Relaxed point defects in BaSr2Ge3O9 (P-1)

Each is one defect in a periodic cell, named by the atoms that it adds and removes. Nearby atoms may have rearranged, and its site needn't be the most stable one. Unless it was free, the lattice is the bulk crystal's, which may come from another functional.

One interstitial H atom (Ba6Ge18HO54Sr12, charge -1), loosely relaxed in r2SCAN:
91
Lattice="8.6886 6.9279 0.0044 5.8502 -3.2242 -9.4692 -6.749 3.6736 -9.4672" pbc="T T T"
Ba -0.087 2.146 -17.505
Sr 3.31 4.889 -17.299
Ge 6.646 5.694 -16.813
O 5.625 4.219 -16.667
H 5.406 6.38 -15.9
O 4.122 1.721 -15.515
O 7.69 6.465 -15.459
O 0.696 2.794 -15.125
O 2.995 4.674 -14.706
Ge 6.436 7.366 -14.442
Sr 1.189 0.3 -14.25
Sr 5.373 3.862 -14.194
Sr 2.844 7.23 -14.24
Ge 1.739 3.664 -14.061
Ge 8.835 3.639 -14.031
O 3.579 -0.52 -13.652
O 5.234 6.458 -13.542
O -1.212 1.363 -13.374
O 5.872 1.381 -13.326
O 0.584 4.59 -12.975
O 2.372 2.413 -12.878
O 7.68 4.572 -12.948
O 3.924 9.348 -12.844
O 0.947 -0.37 -11.871
O 2.55 6.545 -11.872
O -2.452 3.784 -11.733
O 4.665 3.796 -11.735
O 11.753 3.807 -11.73
Ge 1.294 5.397 -11.526
Ge 8.387 5.402 -11.512
Ge -3.911 2.921 -11.317
Ge 3.207 2.923 -11.337
Ge 10.306 2.929 -11.31
Sr 3.246 -0.766 -11.05
Sr 4.848 6.169 -11.06
Ba -0.577 1.891 -10.901
Ba 6.55 1.93 -10.87
O 1.931 3.972 -10.575
O 9.025 3.982 -10.552
O -5.169 3.99 -10.544
O 0.114 6.126 -10.489
O 7.219 6.145 -10.465
O 5.629 -0.736 -10.448
O 3.535 1.576 -10.299
O 10.646 1.583 -10.277
O 5.099 8.504 -10.272
O 2.628 -1.127 -8.621
O -2.87 5.796 -8.649
O 4.242 5.799 -8.609
O 0.546 1.24 -8.481
O 7.679 1.24 -8.486
O 12.97 3.465 -8.508
O -1.245 3.415 -8.39
O 5.882 3.41 -8.378
O 2.054 8.214 -8.399
Ba 1.289 5.484 -8.095
Ba 8.355 5.489 -8.073
Sr 2.927 1.182 -7.846
Sr 4.422 8.142 -7.815
Ge 4.599 4.441 -7.593
Ge 11.689 4.415 -7.611
Ge -2.526 4.454 -7.613
Ge -0.635 1.98 -7.443
Ge 6.512 1.972 -7.433
O 10.138 3.646 -7.266
O 3.161 3.541 -7.194
O -3.975 3.567 -7.218
O 5.247 0.834 -7.077
O 6.793 7.768 -7.073
O 3.87 -1.892 -6.108
O 5.434 4.953 -6.053
O 0.088 2.763 -5.982
O 7.223 2.763 -5.974
O 1.949 5.959 -5.605
O 8.978 6.049 -5.602
O 2.61 0.978 -5.243
O 4.237 7.864 -5.214
Ge -1.043 3.708 -4.884
Ge 6.088 3.703 -4.877
Sr 2.442 3.524 -4.78
Sr 4.998 0.136 -4.713
Sr 6.603 7.077 -4.691
Ge 1.354 -0.004 -4.564
O 4.832 2.712 -4.204
O 7.145 4.589 -3.835
O 0.227 0.952 -3.475
O 3.62 5.62 -3.37
O 2.196 2.89 -2.399
Ge 0.947 1.743 -2.023
Sr 4.496 2.485 -1.607
Ba 7.785 5.146 -1.337

One O vacancy (Ba6Ge18O53Sr12), relaxed in r2SCAN:
89
Lattice="8.6886 6.9279 0.0044 5.8502 -3.2242 -9.4692 -15.4376 -3.2542 -9.4716" pbc="T T T"
Ba -8.681 -4.668 -17.566
Sr -5.413 -2.007 -17.317
Ge -1.855 -1.248 -16.926
O -3.093 -2.386 -16.566
O -4.51 -5.217 -15.559
O -1.129 -0.455 -15.496
O -5.747 -2.272 -14.701
Ge -2.216 0.521 -14.406
Ge -7.079 -3.365 -14.297
Sr -3.394 -3.057 -14.188
Sr -5.897 0.243 -14.243
Sr 1.251 0.219 -14.193
Ge 0.116 -3.259 -14.059
O 3.613 -0.522 -13.698
O -3.435 -0.438 -13.671
O -1.085 1.448 -13.493
O 5.877 1.351 -13.347
O -8.142 -2.368 -13.02
O -0.995 -2.307 -12.972
O -4.72 2.439 -12.878
O 2.337 2.384 -12.935
O -6.184 -0.413 -11.886
O -4.06 -3.156 -11.764
O 0.936 -0.401 -11.847
O -11.146 -3.164 -11.708
O 3.036 -3.135 -11.746
Ge -7.423 -1.588 -11.598
Ge -0.309 -1.543 -11.506
Ge 3.164 2.894 -11.432
Ge -3.913 2.908 -11.326
Ge 10.281 2.929 -11.346
Sr -3.872 -0.79 -11.086
Sr 3.266 -0.77 -11.085
Ba -0.506 1.923 -10.948
Ba 6.465 1.908 -10.889
O -6.766 -2.982 -10.632
O 0.334 -2.955 -10.572
O -13.836 -2.946 -10.559
O -8.558 -0.845 -10.517
O -1.474 -0.8 -10.486
O 5.652 -0.801 -10.445
O 3.526 1.578 -10.368
O -3.613 1.554 -10.325
O 10.62 1.59 -10.328
O -11.568 -1.129 -8.608
O -4.446 -1.127 -8.617
O 2.663 -1.108 -8.632
O -6.545 1.242 -8.492
O 7.631 1.243 -8.469
O 0.547 1.276 -8.499
O -1.321 3.373 -8.391
O 5.784 3.359 -8.38
O 12.94 3.422 -8.389
Ba -7.392 -1.43 -8.119
Ba -0.306 -1.409 -8.073
Sr -4.164 1.223 -7.869
Sr 2.944 1.236 -7.897
Ge -11.219 -2.475 -7.602
Ge -4.12 -2.475 -7.608
Ge 3 -2.453 -7.62
Ge -0.627 1.983 -7.46
Ge 6.476 1.983 -7.432
O -4.003 3.636 -7.173
O 3.122 3.591 -7.211
O 10.243 3.618 -7.215
O -1.848 0.826 -7.089
O 5.288 0.79 -7.039
O -3.282 -1.971 -6.088
O 3.851 -1.939 -6.109
O 0.084 2.768 -6.017
O 7.176 2.805 -6.012
O -6.77 -0.898 -5.643
O 0.312 -0.891 -5.616
O -4.487 0.944 -5.253
O 2.575 0.982 -5.264
Ge -1.022 3.706 -4.913
Ge 6.057 3.728 -4.908
Sr 2.413 3.551 -4.778
Sr -2.092 0.144 -4.712
Ge 1.354 -0.016 -4.58
Sr 4.913 0.252 -4.65
O 4.811 2.762 -4.228
O 7.104 4.601 -3.876
O 0.24 0.92 -3.477
O 3.596 5.661 -3.407
O 2.181 2.852 -2.404
Ge 0.954 1.706 -2.039
Sr 4.493 2.476 -1.594
Ba 7.73 5.072 -1.425

One interstitial He atom (Ba2Ge6HeO18Sr4), relaxed in r2SCAN with the lattice free:
31
Lattice="7.1206 -0.0175 -0.0674 1.5713 6.9383 0.0048 15.388 3.2292 9.4031" pbc="T T T"
O 4.544 2.157 0.851
O 8.871 4.415 1.01
O 7.053 6.531 1.101
Ba 7.551 1.748 1.444
Sr 4.176 4.507 1.551
Ge 4.292 0.769 1.828
O 11.441 6.963 2.043
Ge 7.729 5.159 2.061
O 6.453 4.071 2.459
O 12.205 1.163 3.349
O 8.454 6.005 3.472
O 8.596 2.29 3.781
O 10.901 4.175 4.077
Ge 14.432 6.876 4.525
Sr 10.805 6.765 4.594
Sr 13.274 3.324 4.729
Ge 9.665 3.195 4.778
O 13.178 5.892 5.177
O 15.452 7.775 5.573
O 15.671 4.1 5.83
O 11.964 8.906 5.932
O 17.672 5.991 6.856
O 12.64 3.27 7.189
Ge 16.412 4.887 7.267
Ge 19.849 9.345 7.449
Sr 19.992 5.646 7.707
Ba 16.091 8.308 8.009
O 17.005 3.447 8.197
O 15.272 5.649 8.317
O 20.114 7.982 8.466
He 17.79 5.665 9.326
